Relaxed crystal structures

TbZnAsO (P4/nmm), relaxed in r2SCAN:
{"group": "P4/nmm", "origin": 2, "cell": {"a": 3.942, "c": 8.892}, "sites": [["Tb", "2c", 0.25, 0.25, 0.3766], ["Zn", "2a", 0.75, 0.25, 0], ["As", "2c", 0.25, 0.25, 0.8201], ["O", "2b", 0.75, 0.25, 0.5]]}

K2PtZnO (I4mm), relaxed in r2SCAN:
{"group": "I4mm", "cell": {"a": 4.291, "c": 14.533}, "sites": [["Zn", "2a", 0, 0, 0], ["O", "2a", 0, 0, 0.1211], ["K", "2a", 0, 0, 0.3029], ["K", "2a", 0, 0, 0.6266], ["Pt", "2a", 0, 0, 0.8423]]}

BeZnSn2Sb4 (I-42m), relaxed in r2SCAN:
{"group": "I-42m", "cell": {"a": 6.238, "c": 12.296}, "sites": [["Be", "2a", 0, 0, 0], ["Zn", "2b", 0, 0, 0.5], ["Sn", "4d", 0, 0.5, 0.25], ["Sb", "8i", 0.2382, 0.2382, 0.1063]]}
